Relaxed crystal structures

InGeO (R-3m), relaxed in r2SCAN:
{"group": "R-3m", "cell": {"a": 3.651, "c": 25.935}, "sites": [["In", "6c", 0, 0, 0.1118], ["Ge", "6c", 0, 0, 0.3594], ["O", "6c", 0, 0, 0.1998]]}

InGeO (R-3m), relaxed in r2SCAN:
{"group": "R-3m", "cell": {"a": 3.893, "c": 28.598}, "sites": [["In", "6c", 0, 0, 0.3829], ["Ge", "6c", 0, 0, 0.181], ["O", "6c", 0, 0, 0.2444]]}

InGeO (Fm-3m), relaxed in r2SCAN:
{"group": "Fm-3m", "cell": {"a": 13.321}, "sites": [["In", "32f", 0.3481, 0.3481, 0.3481], ["Ge", "32f", 0.0945, 0.0945, 0.0945], ["O", "32f", 0.1722, 0.1722, 0.1722]]}

InGeO (P2/m), relaxed in r2SCAN:
{"group": "P2/m", "cell": {"a": 6.126, "b": 3.915, "c": 9.83, "beta": 103.31}, "sites": [["Ge", "2m", 0.9013, 0, 0.0936], ["Ge", "2n", 0.6649, 0.5, 0.0971], ["In", "2m", 0.1164, 0, 0.3563], ["In", "2n", 0.6185, 0.5, 0.3593], ["O", "2m", 0.7835, 0, 0.4174], ["O", "2n", 0.2915, 0.5, 0.4028]]}

InGeO (P21/m), relaxed in r2SCAN:
{"group": "P2_1/m", "cell": {"a": 7.126, "b": 4.098, "c": 8.395, "beta": 102.02}, "sites": [["Ge", "2e", 0.0854, 0.25, 0.0629], ["Ge", "2e", 0.4457, 0.25, 0.062], ["In", "2e", 0.0987, 0.25, 0.3789], ["In", "2e", 0.5906, 0.25, 0.3744], ["O", "2e", 0.3832, 0.25, 0.5299], ["O", "2e", 0.8783, 0.25, 0.5181]]}

InGeO (P2/m), relaxed in r2SCAN:
{"group": "P2/m", "cell": {"a": 7.824, "b": 3.966, "c": 46.273, "beta": 92.44}, "sites": [["Ge", "2m", 0.1246, 0, 0.0163], ["Ge", "2m", 0.6331, 0, 0.0149], ["Ge", "2n", 0.1311, 0.5, 0.047], ["Ge", "2n", 0.6424, 0.5, 0.046], ["Ge", "2n", 0.3956, 0.5, 0.0757], ["Ge", "2n", 0.8936, 0.5, 0.0797], ["Ge", "2m", 0.4031, 0, 0.1057], ["Ge", "2m", 0.9023, 0, 0.1113], ["Ge", "2m", 0.1742, 0, 0.1397], ["Ge", "2m", 0.6467, 0, 0.1401], ["Ge", "2n", 0.2546, 0.5, 0.1681], ["Ge", "2n", 0.5791, 0.5, 0.1683], ["In", "2n", 0.1844, 0.5, 0.2229], ["In", "2n", 0.6763, 0.5, 0.2231], ["O", "2n", 0.436, 0.5, 0.2461], ["O", "2n", 0.9354, 0.5, 0.2428], ["O", "2m", 0.1862, 0, 0.2435], ["O", "2m", 0.6848, 0, 0.2436], ["In", "2m", 0.4409, 0, 0.266], ["In", "2m", 0.941, 0, 0.2645], ["In", "2m", 0.4561, 0, 0.3257], ["In", "2m", 0.956, 0, 0.3248], ["O", "2n", 0.4614, 0.5, 0.3465], ["O", "2n", 0.9612, 0.5, 0.3456], ["O", "2m", 0.2104, 0, 0.3468], ["O", "2m", 0.7126, 0, 0.3468], ["In", "2n", 0.2154, 0.5, 0.3676], ["In", "2n", 0.7181, 0.5, 0.3676], ["In", "2n", 0.2315, 0.5, 0.4276], ["In", "2n", 0.732, 0.5, 0.4276], ["O", "2n", 0.4872, 0.5, 0.4491], ["O", "2n", 0.9872, 0.5, 0.4493], ["O", "2m", 0.237, 0, 0.4484], ["O", "2m", 0.7371, 0, 0.4484], ["In", "2m", 0.4925, 0, 0.47], ["In", "2m", 0.9925, 0, 0.47]]}

InGeO (P42/mcm), relaxed in r2SCAN:
{"group": "P4_2/mcm", "cell": {"a": 5.523, "c": 48.089}, "sites": [["In", "8o", 0.2537, 0.2537, 0.0288], ["In", "8o", 0.2456, 0.2456, 0.43], ["In", "8o", 0.2515, 0.2515, 0.2294], ["Ge", "8o", 0.1586, 0.1586, 0.3776], ["Ge", "8k", 0, 0.5, 0.1496], ["Ge", "8o", 0.3407, 0.3407, 0.177], ["O", "4g", 0, 0, 0.0475], ["O", "4h", 0.5, 0.5, 0.0513], ["O", "8k", 0, 0.5, 0.0495], ["O", "2b", 0, 0, 0.25], ["O", "2d", 0.5, 0.5, 0.25], ["O", "4e", 0, 0.5, 0.25]]}

InGeO (Cmme), relaxed in r2SCAN:
{"group": "Cmme", "cell": {"a": 7.76, "b": 7.799, "c": 47.848}, "sites": [["Ge", "8m", 0, 0.0875, 0.0216], ["Ge", "8l", 0.25, 0, 0.0499], ["Ge", "8n", 0.3371, 0.25, 0.0781], ["Ge", "8n", 0.1629, 0.25, 0.1214], ["Ge", "8l", 0.25, 0, 0.1497], ["Ge", "8m", 0, 0.591, 0.1772], ["In", "8m", 0, 0.5037, 0.2298], ["O", "4g", 0, 0.25, 0.2489], ["O", "4g", 0, 0.75, 0.2522], ["O", "8l", 0.25, 0, 0.2507], ["In", "8n", 0.2474, 0.25, 0.2715], ["In", "8n", 0.2487, 0.25, 0.3294], ["O", "4g", 0, 0.25, 0.3508], ["O", "4g", 0, 0.75, 0.3502], ["O", "8l", 0.25, 0, 0.3502], ["In", "8m", 0, 0.5008, 0.3713], ["In", "8m", 0, 0.5002, 0.4292], ["O", "4g", 0, 0.25, 0.4499], ["O", "4g", 0, 0.75, 0.45], ["O", "8l", 0.25, 0, 0.4503], ["In", "8n", 0.2499, 0.25, 0.4711]]}

InGeO (P21/m), relaxed in r2SCAN:
{"group": "P2_1/m", "cell": {"a": 7.782, "b": 3.977, "c": 23.484, "beta": 94.79}, "sites": [["Ge", "2e", 0.7557, 0.75, 0.022], ["Ge", "2e", 0.2596, 0.75, 0.0385], ["Ge", "2e", 0.0064, 0.75, 0.0922], ["Ge", "2e", 0.54, 0.75, 0.092], ["Ge", "2e", 0.9488, 0.25, 0.148], ["Ge", "2e", 0.6254, 0.25, 0.1479], ["In", "2e", 0.0601, 0.25, 0.2561], ["In", "2e", 0.5674, 0.25, 0.2558], ["O", "2e", 0.3239, 0.25, 0.2958], ["O", "2e", 0.8252, 0.25, 0.3021], ["O", "2e", 0.0732, 0.75, 0.2964], ["O", "2e", 0.5745, 0.75, 0.296], ["In", "2e", 0.3348, 0.75, 0.3382], ["In", "2e", 0.8347, 0.75, 0.3409], ["In", "2e", 0.3655, 0.75, 0.4573], ["In", "2e", 0.8633, 0.75, 0.4588], ["O", "2e", 0.3755, 0.25, 0.4979], ["O", "2e", 0.8739, 0.25, 0.4997]]}

InGeO (C2/m), relaxed in r2SCAN:
{"group": "C2/m", "cell": {"a": 10.879, "b": 10.884, "c": 9.058, "beta": 106.91}, "sites": [["Ge", "4i", 0.9364, 0, 0.092], ["Ge", "4i", 0.608, 0, 0.0986], ["Ge", "8j", 0.7733, 0.1652, 0.0953], ["In", "4i", 0.0886, 0, 0.3731], ["In", "4i", 0.6044, 0, 0.393], ["In", "8j", 0.8463, 0.2445, 0.3824], ["O", "4h", 0, 0.1243, 0.5], ["O", "4h", 0, 0.3737, 0.5], ["O", "8j", 0.2439, 0.1252, 0.4795]]}

InGeO (C2/m), relaxed in r2SCAN:
{"group": "C2/m", "cell": {"a": 7.816, "b": 7.918, "c": 46.327, "beta": 92.41}, "sites": [["Ge", "8j", 0.1289, 0.2478, 0.0156], ["Ge", "4i", 0.1431, 0, 0.0468], ["Ge", "4i", 0.6303, 0, 0.0462], ["Ge", "4i", 0.396, 0, 0.0798], ["Ge", "4i", 0.893, 0, 0.0756], ["Ge", "8j", 0.4021, 0.2637, 0.1085], ["Ge", "8j", 0.1601, 0.2497, 0.1401], ["Ge", "4i", 0.2532, 0, 0.1683], ["Ge", "4i", 0.5811, 0, 0.1682], ["In", "4i", 0.1843, 0, 0.2231], ["In", "4i", 0.677, 0, 0.2231], ["O", "4i", 0.4364, 0, 0.2462], ["O", "4i", 0.9356, 0, 0.2429], ["O", "8j", 0.1858, 0.25, 0.2437], ["In", "8j", 0.4412, 0.2522, 0.2653], ["In", "8j", 0.4563, 0.2512, 0.3253], ["O", "4i", 0.4614, 0, 0.3458], ["O", "4i", 0.9615, 0, 0.3464], ["O", "8j", 0.2116, 0.25, 0.3468], ["In", "4i", 0.2176, 0, 0.3677], ["In", "4i", 0.7161, 0, 0.3677], ["In", "4i", 0.2322, 0, 0.4276], ["In", "4i", 0.7317, 0, 0.4276], ["O", "4i", 0.4873, 0, 0.4492], ["O", "4i", 0.9873, 0, 0.4491], ["O", "8j", 0.2371, 0.25, 0.4485], ["In", "8j", 0.4925, 0.2502, 0.47]]}

InGeO (P42/mcm), relaxed in r2SCAN+rVV10:
{"group": "P4_2/mcm", "cell": {"a": 5.502, "c": 47.972}, "sites": [["In", "8o", 0.2536, 0.2536, 0.0287], ["In", "8o", 0.2459, 0.2459, 0.4299], ["In", "8o", 0.2513, 0.2513, 0.2293], ["Ge", "8o", 0.1588, 0.1588, 0.3776], ["Ge", "8k", 0, 0.5, 0.1497], ["Ge", "8o", 0.3405, 0.3405, 0.177], ["O", "4g", 0, 0, 0.0475], ["O", "4h", 0.5, 0.5, 0.0513], ["O", "8k", 0, 0.5, 0.0495], ["O", "2b", 0, 0, 0.25], ["O", "2d", 0.5, 0.5, 0.25], ["O", "4e", 0, 0.5, 0.25]]}

InGeO (C2/c), relaxed in r2SCAN:
{"group": "C2/c", "cell": {"a": 5.509, "b": 47.925, "c": 5.509, "beta": 90.56}, "sites": [["In", "8f", 0.2464, 0.1202, 0.0039], ["In", "8f", 0.2476, 0.4213, 0.4971], ["In", "8f", 0.2495, 0.4792, 0.4978], ["Ge", "4e", 0, 0.7002, 0.25], ["Ge", "4e", 0, 0.7998, 0.25], ["Ge", "8f", 0.1586, 0.1727, 0.0915], ["Ge", "8f", 0.1631, 0.2716, 0.413], ["O", "4e", 0, 0, 0.25], ["O", "4e", 0, 0.098, 0.25], ["O", "4e", 0, 0.3986, 0.25], ["O", "4e", 0, 0.5006, 0.25], ["O", "4e", 0, 0.5992, 0.25], ["O", "4e", 0, 0.9007, 0.25]]}
